Relaxed structures from a DFT study of interstitial H near the interface of amorphous Al2O3 on amorphous InGaZnO4

They can include metastable forms and reference structures, such as a clean host or a free molecule. Learned potentials proposed many of the starting structures, and made any amorphous part.

A periodic cell (Al52Ga20HIn20O158Zn20, charge -1), relaxed in r2SCAN:
271
Lattice="11 0 0 0 11 0 0 0 25.6374" pbc="T T T"
O 7.599 9.491 0.199
O 0.321 9.921 0.203
Ga 8.292 3.786 0.341
In 2.571 3.945 0.501
O 5.687 7.139 0.578
Zn 3.601 0.548 0.723
Zn 7.09 0.289 0.778
Ga 5.685 5.277 1.1
O 8.958 5.365 1.081
In 3.573 7.509 1.092
O 1.399 7.729 1.126
In 9.442 9.098 1.052
O 5.862 3.234 1.157
In 10.96 6.152 1.216
O 3.833 5.383 1.295
O 3.101 2.218 1.643
O 9.092 2.679 1.59
O 3.355 9.794 1.564
O 0.408 0.971 1.726
Zn 10.995 2.894 1.666
Zn 1.477 9.651 1.854
O 0.952 4.471 2.164
O 5.799 0.308 2.308
O 8.759 10.669 2.369
O 9.643 7.562 2.529
Ga 5.775 2.134 2.577
O 6.388 5.547 2.854
Zn 8.436 5.846 2.975
Ga 10.344 0.311 3.073
O 4.291 7.688 3.083
Ga 2.826 2.044 3.446
Zn 8.852 2.894 3.515
O 0.373 9.738 3.476
In 4.258 9.875 3.487
O 1.036 6.723 3.669
O 7.16 2.098 3.791
O 4.577 2.699 3.893
Zn 4.979 4.717 4.005
Ga 1.32 4.88 3.981
Ga 10.722 7.988 3.989
O 2.874 0.355 4.102
In 7.36 10.943 4.129
O 9.381 4.573 4.229
O 1.584 3.011 4.339
Zn 2.86 7.126 4.286
In 6.029 7.327 4.316
O 6.025 9.393 4.425
O 10.084 1.486 4.452
O 3.186 5.197 4.573
O 7.942 6.89 4.978
Zn 1.584 10.206 5.038
O 2.949 8.85 5.122
O 8.773 10.066 5.421
Ga 5.675 2.444 5.522
O 6.168 4.239 5.529
Zn 0.112 2.982 5.67
O 10.663 8.148 5.787
O 6.518 0.89 5.911
O 0.837 4.941 5.898
In 8.306 4.979 5.964
O 5.036 6.838 6.134
In 2.772 4.121 6.442
In 9.756 0.565 6.452
O 4.098 2.377 6.6
In 8.646 8.255 6.58
O 0.826 10.782 6.739
Zn 0.273 6.554 6.775
O 9.685 2.669 6.995
In 3.855 8.313 6.954
Zn 2.686 0.961 7.119
O 1.468 2.571 7.186
O 4.107 10.429 7.338
Zn 5.658 5.418 7.369
O 9.388 6.323 7.396
O 1.735 7.697 7.632
In 6.305 10.849 7.669
O 7.404 4.45 7.791
O 7.008 8.85 7.793
Ga 0.794 9.311 7.894
O 8.399 0.438 8.1
O 4.007 4.549 8.093
In 8.059 2.567 8.482
O 6.042 1.88 8.625
Ga 4.381 2.725 8.558
O 10.096 9.059 8.635
In 0.222 3.079 8.807
Zn 8.501 5.541 9.019
O 3.268 1.216 9.145
O 4.172 8.349 9.075
Ga 3.827 10.25 9.243
O 5.945 6.135 9.272
O 1.915 9.795 9.368
O 9.401 3.829 9.634
Zn 2.249 7.635 9.599
O 10.862 1.19 9.654
In 6.303 8.175 9.655
O 5.612 10.433 9.91
In 9.296 10.889 9.939
O 1.724 3.884 10.003
Zn 1.571 0.544 10.133
Ga 9.992 7.897 10.141
Ga 4.686 5.28 10.283
O 8.323 7.066 10.258
O 4.573 3.403 10.4
O 0.507 6.938 10.414
Zn 6.069 1.342 10.559
O 8.024 1.497 10.584
O 3.203 6.399 10.767
Ga 2.902 2.97 11.176
O 9.787 9.369 11.317
In 9.197 2.842 11.635
In 1.275 5.333 11.574
O 2.178 1.384 11.736
O 3.381 9.342 11.835
Zn 7.522 6.235 11.939
O 5.441 5.911 12.003
Ga 4.228 7.495 11.974
O 5.896 8.471 11.986
O 10.953 3.709 12.162
O 5.211 1.237 12.273
Zn 5.053 10.327 12.251
O 8.141 4.502 12.428
O 2.854 4.194 12.534
O 10.134 1.153 12.829
Ga 0.962 1.294 13.089
Ga 9.806 8.887 13.084
O 8.314 7.698 13.249
Ga 2.302 9.128 13.324
Zn 4.375 4.877 13.389
O 0.574 8.256 13.44
O 3.274 7.347 13.525
Ga 5.925 2.035 13.717
O 0.679 5.551 13.697
Ga 6.701 8.43 13.749
O 7.773 2.182 13.881
Al 0.004 3.972 13.899
O 1.512 10.754 13.943
O 5.872 3.844 14.056
Al 7.767 4.036 14.079
O 6.287 10.184 14.063
O 0.995 2.601 14.376
Al 0.706 6.956 14.65
O 9.503 9.904 14.574
In 9.316 1.033 14.789
O 9.497 3.875 14.869
O 7.478 5.54 15.087
O 3.107 9.226 15.132
O 5.763 7.593 15.241
Al 3.663 7.504 15.326
O 5.324 1.437 15.415
O 4.135 5.689 15.354
O 10.249 7.205 15.597
Al 1.929 10.424 15.667
Al 6.204 10.916 15.653
Al 5.828 5.672 15.827
O 2 6.77 15.793
O 3.075 3.387 15.881
Al 8.698 6.455 16.024
Al 9.849 8.941 16.015
Al 1.402 2.524 16.128
Al 2.508 5.051 16.128
O 7.849 0.263 16.234
O 2.223 0.983 16.337
Al 4.603 2.743 16.44
O 0.718 4.258 16.438
O 8.228 8.197 16.378
O 0.454 9.651 16.417
O 10.525 1.867 16.472
Al 9.856 3.576 16.691
O 5.733 4.095 16.812
O 5.551 9.753 16.798
Al 6.534 8.211 16.912
O 8.94 5.141 17.226
O 8.053 2.8 17.265
O 4 7.672 17.308
O 6.646 6.375 17.408
Al 7.289 4.35 17.607
O 2.73 10.149 17.736
Al 7.928 1.127 17.757
Al 4.21 9.32 17.846
O 2.628 5.218 17.904
O 4.285 1.901 17.957
O 1.543 2.529 18.134
Al 0.982 9.562 18.129
Al 2.608 1.019 18.173
Al 2.779 6.888 18.347
O 10.28 3.476 18.545
Al 1.142 4.319 18.485
O 1.397 7.926 18.588
O 6.51 0.532 18.663
Al 10.89 1.787 18.709
O 6.802 8.54 18.698
O 10.21 9.073 18.652
O 9.323 0.803 18.788
O 0.863 0.189 18.876
O 0.112 5.74 18.865
Al 7.232 6.846 19.126
Al 9.479 5.02 19.235
Al 10.71 7.414 19.299
O 7.457 4.66 19.362
O 8.946 6.799 19.38
Al 5.079 1.379 19.454
O 4.587 9.351 19.64
Al 9.495 10.3 19.705
H 6.958 2.883 19.834
Al 6.414 9.956 19.82
O 3.353 0.82 19.924
O 3.509 6.763 19.968
O 1.855 4.263 20.305
O 5.998 6.443 20.335
O 6.157 2.782 20.385
O 0.438 1.901 20.505
O 8.006 10.2 20.563
Al 0.974 0.191 20.763
Al 6.174 4.747 20.832
Al 4.867 7.777 20.764
O 2.031 9.721 20.838
O 5.606 0.378 20.902
O 9.794 4.681 20.963
Al 2.966 5.452 21.002
O 0.123 7.436 21.024
Al 3.726 10.374 21.011
O 10.441 10.384 21.143
Al 1.314 3.031 21.456
O 4.423 4.502 21.521
O 6.231 8.778 21.455
Al 0.102 5.756 21.831
Al 1.661 8.159 21.786
Al 6.66 1.526 21.936
O 3.648 8.348 22.002
O 1.899 6.283 22.144
Al 7.612 9.587 22.178
O 8.283 2.305 22.273
O 7.212 4.873 22.307
Al 8.898 4.225 22.424
O 2.716 2.47 22.467
O 1.053 0.438 22.567
O 0.5 4.012 22.651
O 3.89 10.94 22.778
Al 4.162 3.381 22.902
Al 10.635 10.239 22.922
O 6.961 0.043 23.049
O 9.083 9.068 23.019
O 5.635 2.424 23.073
O 9.799 5.935 23.089
Al 2.507 0.888 23.33
O 0.781 8.834 23.279
O 5.028 6.413 23.417
Al 4.153 7.88 23.625
Al 6.578 5.77 23.724
Al 9.295 7.451 23.786
Al 5.335 10.786 23.812
Al 8.784 1.775 23.915
O 10.035 0.546 24.198
O 9.347 3.564 24.188
O 7.579 7.173 24.181
Al 0.131 3.968 24.347
O 5.36 9.08 24.262
O 4.078 3.494 24.657
O 2.837 7.992 24.744
O 2.199 0.581 24.989
Al 5.732 2.648 25.016
Al 1.063 8.375 25.023
O 6.697 4.596 25.067
O 5.206 0.841 25.218
O 7.529 1.962 25.167
O 1.006 5.191 25.218
O 10.284 7.661 25.233
Al 6.584 8.229 25.228
O 0.605 2.597 25.338
Al 0.49 0.758 25.521

A periodic cell (Al52Ga20HIn20O158Zn20, charge -1), relaxed in r2SCAN:
271
Lattice="11 0 0 0 11 0 0 0 25.6374" pbc="T T T"
O 7.562 9.482 0.237
O 0.275 9.919 0.197
Ga 8.241 3.739 0.343
O 5.541 7.129 0.379
In 2.524 3.943 0.501
Zn 3.565 0.544 0.718
Zn 7.008 0.276 0.776
Ga 5.646 5.301 1.044
O 8.871 5.35 1.038
In 3.499 7.5 1.124
O 1.34 7.724 1.123
In 9.412 9.097 1.075
O 5.914 3.267 1.161
In 10.892 6.134 1.192
O 3.797 5.373 1.31
O 3.101 2.223 1.641
O 9.086 2.671 1.604
O 3.32 9.796 1.574
O 0.399 0.956 1.723
Zn 10.985 2.882 1.678
Zn 1.441 9.668 1.845
O 0.912 4.486 2.162
O 5.775 0.325 2.338
O 8.742 10.662 2.392
O 9.627 7.534 2.526
Ga 5.771 2.155 2.576
O 6.358 5.619 2.793
Zn 8.392 5.835 2.946
Ga 10.329 0.312 3.078
O 4.296 7.707 3.075
Ga 2.828 2.058 3.447
Zn 8.854 2.901 3.526
O 0.354 9.735 3.476
In 4.242 9.896 3.491
O 1.058 6.741 3.677
O 7.15 2.122 3.799
O 4.575 2.729 3.885
Zn 4.98 4.749 3.967
Ga 1.318 4.898 3.974
Ga 10.716 7.974 3.981
O 2.864 0.377 4.122
In 7.352 10.961 4.148
O 9.361 4.602 4.205
O 1.572 3.027 4.314
Zn 2.876 7.138 4.31
In 6.027 7.358 4.328
O 6.005 9.422 4.448
O 10.083 1.495 4.453
O 3.19 5.207 4.566
O 7.934 6.92 4.989
Zn 1.568 10.206 5.034
O 2.954 8.87 5.123
O 8.771 10.083 5.434
Ga 5.702 2.482 5.508
O 6.178 4.284 5.494
Zn 0.136 2.985 5.673
O 10.664 8.155 5.777
O 6.549 0.934 5.931
O 0.846 4.954 5.899
In 8.312 5.011 5.954
O 5.022 6.857 6.133
In 2.792 4.147 6.441
In 9.767 0.575 6.458
O 4.129 2.407 6.595
In 8.656 8.274 6.589
O 0.834 10.797 6.739
Zn 0.286 6.573 6.774
O 9.712 2.677 6.997
In 3.866 8.346 6.959
Zn 2.719 0.982 7.104
O 1.498 2.584 7.175
O 4.127 10.457 7.339
Zn 5.67 5.444 7.363
O 9.398 6.34 7.395
O 1.749 7.724 7.629
In 6.326 10.873 7.678
O 7.411 4.459 7.775
O 7.017 8.869 7.8
Ga 0.813 9.337 7.905
O 8.421 0.451 8.112
O 4.027 4.571 8.092
In 8.08 2.582 8.478
O 6.065 1.898 8.638
Ga 4.408 2.747 8.555
O 10.113 9.079 8.635
In 0.247 3.097 8.798
Zn 8.503 5.555 9.011
O 3.291 1.242 9.142
O 4.19 8.378 9.077
Ga 3.85 10.281 9.248
O 5.967 6.157 9.267
O 1.938 9.819 9.374
O 10.888 1.207 9.642
O 9.421 3.849 9.618
Zn 2.275 7.663 9.6
In 6.319 8.198 9.665
O 5.633 10.458 9.916
O 1.763 3.896 9.983
In 9.324 10.909 9.952
Zn 1.593 0.57 10.136
Ga 10.01 7.909 10.134
Ga 4.714 5.298 10.286
O 8.341 7.081 10.251
O 4.604 3.421 10.397
O 0.531 6.956 10.393
Zn 6.095 1.368 10.576
O 8.053 1.515 10.589
O 3.23 6.423 10.765
Ga 2.931 2.983 11.168
O 9.804 9.374 11.317
In 1.315 5.357 11.549
In 9.234 2.866 11.62
O 2.227 1.389 11.738
Zn 7.546 6.252 11.936
O 3.411 9.36 11.856
O 5.465 5.923 12.002
Ga 4.255 7.513 11.981
O 5.924 8.484 11.984
O 0.004 3.717 12.122
O 5.256 1.259 12.3
Zn 5.079 10.347 12.277
O 8.168 4.517 12.406
O 2.884 4.208 12.522
O 10.201 1.163 12.795
Ga 1.027 1.294 13.105
Ga 9.835 8.877 13.082
O 8.331 7.702 13.248
Zn 4.395 4.891 13.392
O 0.609 8.267 13.435
Ga 2.339 9.136 13.351
O 3.317 7.351 13.537
Ga 5.962 2.067 13.746
O 0.714 5.577 13.655
Ga 6.715 8.42 13.763
O 7.818 2.206 13.859
Al 0.069 3.988 13.853
O 1.551 10.759 13.977
O 5.913 3.881 14.074
Al 7.832 4.058 14.07
O 6.291 10.172 14.073
O 1.056 2.626 14.369
Al 0.73 6.96 14.643
O 9.529 9.906 14.561
In 9.367 1.037 14.727
O 9.572 3.927 14.815
O 7.514 5.543 15.084
O 3.14 9.22 15.158
Al 3.689 7.492 15.348
O 5.774 7.594 15.255
O 5.361 1.433 15.434
O 4.156 5.678 15.374
O 10.257 7.223 15.566
Al 1.956 10.41 15.714
Al 6.234 10.903 15.659
Al 5.853 5.598 15.807
O 2.02 6.76 15.783
O 3.103 3.387 15.94
Al 8.717 6.472 16.03
Al 9.859 8.947 16.011
Al 1.432 2.525 16.136
O 7.892 0.271 16.186
Al 2.542 5.064 16.18
O 2.238 0.984 16.356
O 10.538 1.873 16.425
O 8.232 8.207 16.404
O 0.466 9.632 16.437
Al 4.611 2.697 16.495
O 0.758 4.263 16.464
Al 9.911 3.626 16.64
O 5.754 4.038 16.828
Al 6.525 8.163 16.941
O 5.616 9.783 16.87
O 8.169 2.896 17.017
O 9.002 5.183 17.221
O 4.035 7.665 17.347
O 6.662 6.311 17.385
Al 8.132 1.274 17.577
Al 7.334 4.344 17.572
O 2.724 10.127 17.719
Al 4.226 9.327 17.862
O 4.283 1.81 17.991
O 2.654 5.241 17.959
Al 2.603 0.988 18.209
O 1.554 2.522 18.159
Al 1.002 9.521 18.156
O 10.277 3.457 18.527
Al 1.16 4.318 18.506
Al 2.873 6.89 18.479
O 6.703 0.975 18.628
O 1.436 7.888 18.641
Al 10.916 1.792 18.732
O 6.735 8.41 18.735
O 10.233 9.043 18.657
O 9.349 0.792 18.753
O 0.865 0.179 18.874
O 0.117 5.713 18.908
Al 7.213 6.711 19.143
Al 9.471 4.991 19.237
O 7.502 4.62 19.316
Al 10.699 7.382 19.31
H 7.209 0.807 19.435
O 8.936 6.777 19.385
Al 5.027 1.489 19.574
O 4.534 9.401 19.617
Al 9.467 10.265 19.664
O 3.304 0.799 20.002
Al 6.283 9.629 19.982
O 3.55 6.712 20.125
O 1.838 4.223 20.327
O 6.026 6.28 20.381
O 0.396 1.887 20.522
O 5.915 2.77 20.528
O 7.943 10.093 20.46
Al 0.926 0.176 20.756
O 5.733 0.307 20.783
Al 6.195 4.536 20.771
O 1.911 9.663 20.796
O 9.769 4.66 20.976
O 0.052 7.425 21.047
Al 3.619 10.235 20.988
Al 2.908 5.395 21.085
O 10.351 10.423 21.141
Al 4.939 7.395 21.255
Al 1.273 3.007 21.476
O 6.245 8.673 21.541
O 4.351 4.526 21.673
Al 6.604 1.622 21.843
Al 0.04 5.745 21.845
Al 1.588 8.133 21.788
O 3.588 8.458 22.022
O 1.832 6.286 22.174
Al 7.628 9.621 22.167
O 8.247 2.329 22.252
O 7.166 4.822 22.305
Al 8.851 4.198 22.422
O 2.653 2.434 22.497
O 1.029 0.383 22.557
O 0.472 4.005 22.663
O 3.897 10.959 22.727
Al 4.118 3.303 22.916
Al 10.598 10.234 22.917
O 6.995 0.088 23.008
O 5.071 6.691 23.049
O 9.061 9.069 23.025
O 5.566 2.3 23.141
O 9.741 5.922 23.101
Al 2.483 0.841 23.309
O 0.734 8.82 23.285
Al 6.507 5.811 23.63
Al 4.104 8.07 23.665
Al 9.246 7.442 23.785
Al 5.353 10.925 23.767
Al 8.722 1.751 23.883
O 7.516 7.194 24.149
O 10.002 0.551 24.182
O 9.311 3.542 24.19
O 5.346 9.206 24.267
Al 0.086 3.95 24.351
O 4.037 3.495 24.669
O 2.796 8.005 24.765
O 2.173 0.551 24.973
Al 5.7 2.675 25.028
O 6.555 4.638 24.987
Al 1.005 8.371 25.026
O 7.5 1.988 25.169
O 0.956 5.186 25.214
O 10.225 7.658 25.238
Al 6.543 8.272 25.192
O 5.201 0.853 25.269
O 0.595 2.59 25.345
Al 0.461 0.753 25.51

A periodic cell (Al52Ga20HIn20O158Zn20, charge +1), relaxed in HSE06:
271
Lattice="11 0 0 0 11 0 0 0 25.6374" pbc="T T T"
O 7.605 9.448 0.208
O 0.247 9.91 0.223
In 2.584 3.97 0.504
O 5.679 7.255 0.627
Zn 6.764 0.083 0.676
Zn 3.582 0.552 0.692
Ga 8.053 3.561 0.668
O 8.926 5.152 1.108
Ga 5.694 5.421 1.058
In 10.916 6.088 1.133
In 3.543 7.547 1.063
O 1.359 7.691 1.089
In 9.415 9.063 1.117
O 6.126 3.163 1.212
O 3.851 5.413 1.263
O 3.33 9.772 1.547
O 3.127 2.244 1.624
Zn 10.939 2.868 1.635
O 0.42 0.935 1.75
O 9.065 2.496 1.779
Zn 1.459 9.647 1.815
O 5.612 0.277 2.213
O 0.91 4.443 2.163
O 9.684 7.436 2.508
Ga 5.832 2.034 2.602
O 8.839 10.467 2.611
O 6.391 5.573 2.844
Zn 8.448 5.743 2.976
Ga 10.406 0.275 3.132
O 4.34 7.695 3.069
Ga 2.882 1.996 3.419
In 4.306 9.86 3.439
O 0.431 9.669 3.484
Zn 8.862 2.739 3.693
O 1.142 6.676 3.672
O 7.155 1.891 3.867
O 4.637 2.64 3.882
Ga 10.801 7.901 3.934
Zn 5.048 4.652 4.005
Ga 1.381 4.834 3.951
O 2.916 0.309 4.079
O 1.659 2.964 4.331
O 9.28 4.489 4.285
Zn 2.948 7.083 4.288
In 6.066 7.344 4.312
O 6.099 9.405 4.355
In 7.537 10.849 4.367
O 10.131 1.375 4.575
O 3.245 5.136 4.551
O 7.934 6.901 5.043
Zn 1.644 10.124 5.013
O 3.039 8.808 5.136
Ga 5.739 2.343 5.537
O 6.219 4.144 5.521
Zn 0.145 2.852 5.664
O 10.687 8.033 5.719
O 8.852 10.07 5.756
O 0.863 4.843 5.851
In 8.257 5 5.981
O 6.664 0.875 6.083
O 5.087 6.8 6.116
In 2.796 3.981 6.34
O 4.141 2.268 6.56
Zn 0.331 6.475 6.71
In 8.762 8.188 6.697
O 0.932 10.679 6.745
In 9.882 0.465 6.842
In 3.934 8.272 6.955
Zn 2.766 0.869 7.106
O 9.745 2.56 7.101
O 1.504 2.492 7.176
O 4.217 10.351 7.342
Zn 5.637 5.366 7.402
O 9.444 6.224 7.377
O 1.824 7.605 7.592
O 7.43 4.424 7.808
O 7.059 8.772 7.837
In 6.439 10.797 7.805
Ga 0.89 9.203 7.882
O 3.982 4.457 7.976
O 8.459 0.398 8.433
In 8.068 2.554 8.544
Ga 4.386 2.691 8.535
O 10.18 8.87 8.469
O 6.057 1.892 8.666
In 0.253 3.029 8.789
Zn 8.561 5.513 9.023
O 3.329 1.143 9.099
O 4.228 8.287 9.067
Ga 3.897 10.177 9.226
O 5.914 6.072 9.299
O 1.986 9.714 9.344
O 10.951 1.039 9.394
O 9.464 3.819 9.645
Zn 2.262 7.545 9.579
In 6.314 8.105 9.661
O 5.675 10.392 9.889
Zn 1.651 0.498 10.045
O 1.643 3.906 10.023
Ga 9.99 7.933 10.076
O 8.328 7.068 10.219
In 9.385 0.214 10.444
O 4.491 3.409 10.374
Ga 4.694 5.266 10.383
O 0.477 6.934 10.404
Zn 6.027 1.352 10.575
O 7.958 1.726 10.682
O 3.201 6.384 10.789
Ga 2.837 3.016 11.185
O 9.743 9.365 11.273
O 2.131 1.4 11.647
In 1.191 5.338 11.615
In 9.159 3.054 11.706
O 3.403 9.346 11.834
O 5.417 5.911 12.045
Zn 7.509 6.352 11.976
Ga 4.218 7.499 11.989
O 5.909 8.442 11.984
O 5.21 1.218 12.282
O 10.96 3.681 12.3
Zn 5.038 10.314 12.336
O 10.086 1.02 12.491
O 8.099 4.63 12.465
O 2.807 4.213 12.552
Ga 0.885 1.248 12.962
Ga 9.801 8.926 13.073
O 8.301 7.779 13.242
Ga 2.289 9.126 13.309
Zn 4.346 4.859 13.436
O 0.541 8.287 13.413
O 3.246 7.371 13.518
O 0.576 5.62 13.644
Ga 5.955 2.016 13.71
O 7.816 2.2 13.785
Ga 6.684 8.451 13.794
O 1.494 10.755 13.868
O 5.874 3.817 14.042
Al 0.046 4.009 14.092
Al 7.729 4.084 14.095
O 6.266 10.203 14.079
O 0.79 2.4 14.353
O 9.502 9.997 14.535
Al 0.645 6.996 14.639
In 9.316 1.103 14.776
O 9.413 3.844 14.868
O 7.442 5.595 15.073
O 3.07 9.249 15.109
O 5.731 7.616 15.238
O 4.114 5.704 15.334
Al 3.62 7.522 15.321
O 5.338 1.458 15.4
O 10.191 7.271 15.581
Al 1.893 10.458 15.614
O 1.961 6.78 15.743
Al 6.2 10.937 15.684
O 3.051 3.392 15.786
Al 5.804 5.713 15.845
O 0.67 4.264 16.026
Al 8.64 6.515 16.041
Al 9.806 9.01 15.993
Al 1.375 2.523 16.068
Al 2.451 5.053 16.055
O 7.847 0.328 16.228
O 2.2 1.003 16.302
O 8.178 8.273 16.342
Al 4.584 2.777 16.398
O 0.419 9.707 16.375
O 10.487 1.893 16.519
Al 9.78 3.597 16.676
O 5.718 4.125 16.798
O 5.527 9.761 16.797
Al 6.502 8.226 16.931
O 8.053 2.85 17.241
O 8.928 5.185 17.206
O 3.947 7.682 17.264
O 6.648 6.397 17.388
Al 7.265 4.372 17.626
O 2.697 10.191 17.707
Al 7.885 1.191 17.771
O 2.516 5.226 17.824
Al 4.156 9.331 17.811
O 4.254 1.949 17.909
O 1.521 2.611 18.047
Al 2.602 1.069 18.133
Al 0.96 9.621 18.085
Al 2.718 6.895 18.3
O 10.314 3.558 18.497
O 1.367 7.977 18.53
O 6.465 0.562 18.625
Al 10.865 1.829 18.606
Al 1.157 4.338 18.621
O 10.191 9.133 18.61
O 6.749 8.508 18.704
O 0.833 0.255 18.832
O 9.287 0.883 18.805
O 0.128 5.784 18.875
Al 9.472 5.088 19.204
Al 7.21 6.808 19.156
O 7.489 4.74 19.35
O 8.947 6.857 19.348
Al 10.703 7.474 19.264
Al 5.075 1.516 19.433
O 4.534 9.353 19.587
Al 6.358 9.974 19.749
Al 9.46 10.343 19.66
O 3.293 0.906 19.879
O 3.486 6.767 19.902
O 1.916 4.303 20.308
O 5.957 6.382 20.347
O 5.971 2.777 20.445
O 0.418 1.99 20.466
O 7.957 10.232 20.493
Al 0.955 0.265 20.715
Al 4.854 7.785 20.697
O 5.492 0.325 20.826
Al 6.17 4.611 20.776
O 2.015 9.801 20.826
O 9.846 4.769 20.945
Al 3.72 10.458 20.926
Al 3.005 5.515 21.03
O 0.15 7.518 20.978
O 10.398 10.478 21.102
H 8.925 1.823 21.368
Al 1.352 3.067 21.444
O 6.211 8.771 21.4
O 4.401 4.58 21.629
Al 6.467 1.55 21.782
Al 0.193 5.851 21.778
Al 1.67 8.241 21.751
O 3.635 8.362 21.958
O 8.274 1.987 22.064
O 1.923 6.388 22.12
Al 7.552 9.639 22.105
O 7.215 4.88 22.31
Al 8.965 4.648 22.438
O 0.997 0.502 22.533
O 2.714 2.47 22.478
O 0.65 4.147 22.619
O 3.838 10.966 22.751
Al 4.154 3.384 22.914
Al 10.597 10.283 22.873
O 6.855 0.062 22.962
O 9.854 6.107 23.028
O 9.022 9.138 22.976
O 5.663 2.463 23.09
Al 2.456 0.891 23.312
O 0.725 8.877 23.267
O 4.995 6.489 23.529
Al 4.106 7.944 23.595
Al 6.516 5.771 23.709
Al 5.289 10.815 23.739
Al 8.835 1.845 23.835
O 9.412 3.566 23.82
Al 9.264 7.565 23.768
O 10 0.55 24.16
O 7.57 7.16 24.158
Al 0.136 3.916 24.26
O 5.327 9.131 24.259
O 4.067 3.445 24.688
O 2.799 8.061 24.732
O 2.149 0.588 24.98
Al 5.77 2.701 24.971
Al 1.017 8.397 25.006
O 7.592 2.104 25.064
O 6.549 4.649 25.098
O 5.243 0.854 25.186
O 0.988 5.108 25.214
O 10.223 7.666 25.248
Al 6.556 8.23 25.158
O 0.444 2.555 25.322
Al 0.432 0.736 25.512
